Relaxed structures from a DFT study of CH on Te's site in free-standing monolayer 2H-MoTe2

They can include metastable forms and reference structures, such as a clean host or a free molecule. Learned potentials proposed many of the starting structures, and made any amorphous part.

A slab (CHMo36Te71, charge -1), relaxed in rev-vdW-DF2:
109
Lattice="21.2289 0 0 -10.6145 18.3848 0 0 0 20" pbc="T T F"
Te -0.002 2.044 7.933
Te 3.535 2.041 8.204
Te 17.693 2.041 8.209
Te -1.768 5.104 8.209
Te 1.764 5.106 8.204
Te 5.307 5.108 8.248
Te -0.001 8.184 8.238
Te 10.615 14.301 8.248
Te -8.845 17.367 8.201
Te -5.293 17.357 8.233
Te 5.294 17.357 8.237
Te 8.844 17.368 8.204
Te 7.074 2.042 8.269
Te 10.615 2.044 8.285
Te 14.156 2.043 8.274
Te 8.845 5.106 8.288
Te 12.385 5.106 8.291
Te 15.922 5.106 8.254
Te -3.537 8.167 8.275
Te 3.534 8.168 8.271
Te 7.074 8.172 8.287
Te 10.615 8.171 8.292
Te 14.155 8.17 8.291
Te -5.308 11.233 8.285
Te -1.77 11.237 8.279
Te 1.769 11.238 8.277
Te 5.307 11.235 8.282
Te 8.844 11.237 8.286
Te 12.385 11.236 8.287
Te -7.076 14.302 8.269
Te -3.535 14.295 8.277
Te 0 14.298 8.277
Te 3.535 14.297 8.277
Te 7.077 14.304 8.269
Te -1.765 17.362 8.276
Te 1.766 17.363 8.278
Mo 0.002 0.173 9.93
Mo -1.619 2.976 9.934
Mo 1.618 2.98 9.93
Mo 3.537 -0.001 10.011
Mo 17.691 0 10.017
Mo 5.275 3.069 10.047
Mo 0 6.127 10.017
Mo 3.523 6.096 10.048
Mo 8.866 15.349 10.047
Mo 12.364 15.35 10.046
Mo 10.614 0.001 10.09
Mo 8.837 3.059 10.09
Mo 12.391 3.059 10.093
Mo 15.954 3.068 10.054
Mo 7.061 6.12 10.085
Mo 10.613 6.128 10.1
Mo 14.167 6.12 10.09
Mo 17.704 6.096 10.054
Mo -5.299 9.189 10.093
Mo -1.758 9.183 10.075
Mo 1.756 9.184 10.072
Mo 5.298 9.19 10.088
Mo 8.845 9.194 10.097
Mo 12.384 9.193 10.1
Mo -7.075 12.266 10.089
Mo -3.539 12.255 10.09
Mo 0 12.258 10.087
Mo 3.539 12.256 10.088
Mo 7.075 12.266 10.087
Mo 10.614 12.274 10.084
Mo -5.308 15.336 10.07
Mo -1.767 15.32 10.086
Mo 1.767 15.32 10.087
Mo 5.308 15.336 10.071
Mo -3.551 18.379 10.07
Mo 3.551 18.379 10.074
C 0.002 2.042 10.964
Te 3.403 2.05 11.796
Te 17.826 2.049 11.804
Te -1.707 4.984 11.804
Te 1.708 4.984 11.801
Te -8.919 17.478 11.799
Te 8.922 17.477 11.799
Te 7.028 2.043 11.873
Te 10.613 2.042 11.899
Te 14.198 2.042 11.878
Te 5.27 5.086 11.877
Te 8.831 5.101 11.899
Te 12.395 5.101 11.901
Te 15.958 5.085 11.883
Te -3.515 8.13 11.878
Te 0 8.125 11.871
Te 3.515 8.129 11.873
Te 7.064 8.164 11.897
Te 10.613 8.173 11.909
Te 14.163 8.164 11.901
Te -5.307 11.237 11.9
Te -1.767 11.221 11.891
Te 1.768 11.221 11.89
Te 5.307 11.236 11.897
Te 8.846 11.251 11.897
Te 12.382 11.252 11.898
Te -7.1 14.342 11.872
Te -3.549 14.308 11.888
Te 0 14.299 11.897
Te 3.549 14.307 11.889
Te 7.101 14.34 11.872
Te 10.615 14.343 11.875
Te -5.346 17.387 11.867
Te -1.783 17.369 11.889
Te 1.781 17.368 11.89
Te 5.346 17.385 11.871
H 0.003 2.042 12.067

A slab (CHMo81Te161, charge -1), relaxed in r2SCAN+rVV10:
244
Lattice="31.8562 0 0 -15.9281 27.5883 0 0 0 20" pbc="T T F"
Te 0 2.044 7.947
Te 3.537 2.04 8.228
Te 28.32 2.04 8.228
Te -1.766 5.108 8.228
Te 1.766 5.108 8.228
Te -14.157 26.571 8.229
Te 14.157 26.571 8.229
Te 7.076 2.041 8.309
Te 10.617 2.042 8.347
Te 21.239 2.042 8.346
Te 24.781 2.041 8.309
Te 5.309 5.108 8.284
Te 8.847 5.106 8.339
Te 23.009 5.106 8.338
Te 26.547 5.109 8.284
Te -3.536 8.172 8.309
Te 0 8.192 8.272
Te 3.536 8.172 8.309
Te 7.076 8.174 8.339
Te 24.78 8.174 8.338
Te -5.308 11.239 8.346
Te -1.77 11.248 8.331
Te 1.77 11.248 8.331
Te 5.307 11.239 8.347
Te -10.618 20.438 8.347
Te 10.618 20.438 8.347
Te 14.157 20.439 8.339
Te 17.699 20.439 8.339
Te -12.388 23.505 8.309
Te -8.842 23.497 8.332
Te 8.842 23.496 8.332
Te 12.388 23.505 8.309
Te 15.928 23.502 8.284
Te -10.603 26.557 8.272
Te -7.072 26.563 8.332
Te 7.072 26.563 8.331
Te 10.603 26.558 8.272
Te 14.158 2.042 8.365
Te 17.698 2.042 8.365
Te 12.387 5.107 8.363
Te 15.928 5.108 8.37
Te 19.469 5.107 8.363
Te 10.617 8.173 8.361
Te 14.158 8.173 8.373
Te 17.698 8.173 8.373
Te 21.239 8.173 8.36
Te 8.847 11.239 8.363
Te 12.387 11.24 8.373
Te 15.928 11.24 8.376
Te 19.469 11.24 8.373
Te 23.009 11.24 8.363
Te -7.078 14.305 8.365
Te -3.539 14.309 8.357
Te 0 14.312 8.352
Te 3.539 14.309 8.357
Te 7.078 14.305 8.365
Te 10.618 14.306 8.37
Te 14.158 14.306 8.373
Te 17.698 14.306 8.373
Te 21.238 14.306 8.37
Te -8.848 17.371 8.365
Te -5.308 17.371 8.365
Te -1.769 17.373 8.365
Te 1.769 17.373 8.365
Te 5.308 17.371 8.365
Te 8.848 17.371 8.365
Te 12.388 17.372 8.363
Te 15.928 17.373 8.361
Te 19.468 17.372 8.363
Te -7.076 20.434 8.358
Te -3.537 20.435 8.365
Te 0 20.436 8.367
Te 3.537 20.435 8.365
Te 7.076 20.434 8.357
Te -5.304 23.498 8.352
Te -1.768 23.5 8.365
Te 1.768 23.5 8.365
Te 5.303 23.498 8.352
Te -3.537 26.565 8.357
Te 0 26.565 8.365
Te 3.536 26.564 8.357
Mo 0 0.177 9.935
Mo -1.617 2.977 9.935
Mo 1.617 2.977 9.935
Mo 3.536 0.003 10.027
Mo 28.321 0.002 10.027
Mo 0 6.126 10.027
Mo 10.611 0 10.139
Mo 21.245 0 10.139
Mo 5.27 3.068 10.065
Mo 8.83 3.059 10.125
Mo 23.026 3.059 10.124
Mo 26.587 3.068 10.064
Mo -3.522 6.095 10.064
Mo 3.522 6.095 10.065
Mo 7.057 6.118 10.116
Mo 10.607 6.126 10.148
Mo 21.249 6.126 10.148
Mo 24.799 6.118 10.115
Mo -5.294 9.183 10.125
Mo -1.756 9.182 10.099
Mo 1.756 9.182 10.099
Mo 5.294 9.183 10.125
Mo 8.839 9.189 10.148
Mo 23.017 9.189 10.148
Mo -3.536 12.255 10.139
Mo 0 12.258 10.132
Mo 3.535 12.255 10.139
Mo 14.159 18.405 10.148
Mo 17.697 18.405 10.148
Mo -12.392 21.477 10.125
Mo -8.852 21.464 10.14
Mo 8.852 21.464 10.139
Mo 12.392 21.477 10.125
Mo 15.928 21.483 10.116
Mo -10.624 24.541 10.099
Mo -7.082 24.525 10.132
Mo 7.082 24.524 10.132
Mo 10.624 24.541 10.099
Mo -14.18 24.556 10.065
Mo 14.18 24.556 10.065
Mo -8.868 27.584 10.099
Mo 8.867 27.584 10.099
Mo 14.156 -0.002 10.157
Mo 17.7 -0.002 10.157
Mo 12.379 3.062 10.152
Mo 15.928 3.063 10.161
Mo 19.477 3.061 10.152
Mo 14.155 6.127 10.162
Mo 17.701 6.127 10.162
Mo 12.382 9.193 10.163
Mo 15.928 9.195 10.168
Mo 19.474 9.193 10.162
Mo -7.071 12.255 10.152
Mo 7.071 12.255 10.152
Mo 10.614 12.26 10.163
Mo 14.157 12.262 10.168
Mo 17.699 12.262 10.168
Mo 21.242 12.261 10.162
Mo -8.847 15.328 10.161
Mo -5.307 15.326 10.157
Mo -1.768 15.325 10.153
Mo 1.768 15.325 10.153
Mo 5.307 15.326 10.157
Mo 8.847 15.328 10.161
Mo 12.387 15.332 10.162
Mo 15.928 15.334 10.163
Mo 19.469 15.332 10.163
Mo -10.62 18.402 10.153
Mo -7.078 18.395 10.157
Mo -3.54 18.392 10.16
Mo 0 18.392 10.16
Mo 3.54 18.392 10.16
Mo 7.078 18.395 10.157
Mo 10.62 18.402 10.152
Mo -5.31 21.46 10.153
Mo -1.77 21.457 10.16
Mo 1.77 21.457 10.16
Mo 5.31 21.46 10.153
Mo -3.542 24.522 10.153
Mo 0 24.523 10.159
Mo 3.542 24.522 10.153
C 0 2.044 10.96
Te 3.394 2.051 11.797
Te 28.462 2.051 11.797
Te -1.703 4.979 11.797
Te 1.703 4.979 11.797
Te -14.237 26.689 11.797
Te 14.237 26.689 11.797
Te 7.013 2.043 11.886
Te 10.589 2.042 11.932
Te 14.149 2.042 11.949
Te 17.707 2.042 11.949
Te 21.267 2.042 11.932
Te 24.843 2.043 11.886
Te 5.259 5.08 11.883
Te 8.815 5.097 11.922
Te 12.373 5.103 11.947
Te 19.484 5.103 11.947
Te 23.041 5.097 11.922
Te 26.597 5.08 11.883
Te -3.507 8.118 11.886
Te 0 8.115 11.876
Te 3.506 8.117 11.886
Te 7.051 8.151 11.922
Te 10.601 8.164 11.946
Te 21.255 8.164 11.946
Te 24.805 8.151 11.922
Te -5.293 11.215 11.932
Te -1.762 11.207 11.916
Te 1.762 11.207 11.916
Te 5.293 11.215 11.932
Te 8.836 11.229 11.947
Te 23.02 11.229 11.947
Te -7.073 14.298 11.949
Te -3.535 14.291 11.943
Te 0 14.289 11.94
Te 3.535 14.291 11.943
Te 7.073 14.298 11.949
Te -8.852 17.379 11.949
Te 8.852 17.379 11.949
Te 12.391 17.387 11.947
Te 15.928 17.39 11.946
Te 19.465 17.387 11.947
Te -7.089 20.447 11.943
Te 7.089 20.447 11.943
Te -10.632 20.462 11.933
Te 10.632 20.462 11.933
Te 14.165 20.471 11.922
Te 17.691 20.471 11.922
Te -8.873 23.524 11.916
Te -5.323 23.509 11.94
Te 5.323 23.509 11.94
Te 8.873 23.524 11.916
Te -12.421 23.558 11.886
Te 12.421 23.558 11.886
Te 15.928 23.56 11.883
Te -10.67 26.596 11.876
Te -7.111 26.576 11.916
Te -3.554 26.569 11.943
Te 3.554 26.569 11.943
Te 7.111 26.576 11.916
Te 10.67 26.596 11.876
Te 15.928 5.105 11.955
Te 14.152 8.17 11.957
Te 17.704 8.17 11.957
Te 12.382 11.237 11.957
Te 15.928 11.24 11.961
Te 19.474 11.237 11.957
Te 10.615 14.307 11.955
Te 14.157 14.312 11.957
Te 17.699 14.312 11.957
Te 21.241 14.307 11.955
Te -5.31 17.37 11.952
Te -1.77 17.365 11.951
Te 1.77 17.365 11.951
Te 5.31 17.37 11.952
Te -3.544 20.438 11.951
Te 0 20.436 11.954
Te 3.544 20.438 11.951
Te -1.774 23.504 11.951
Te 1.774 23.504 11.951
Te 0 26.568 11.952
H 0 2.044 12.053
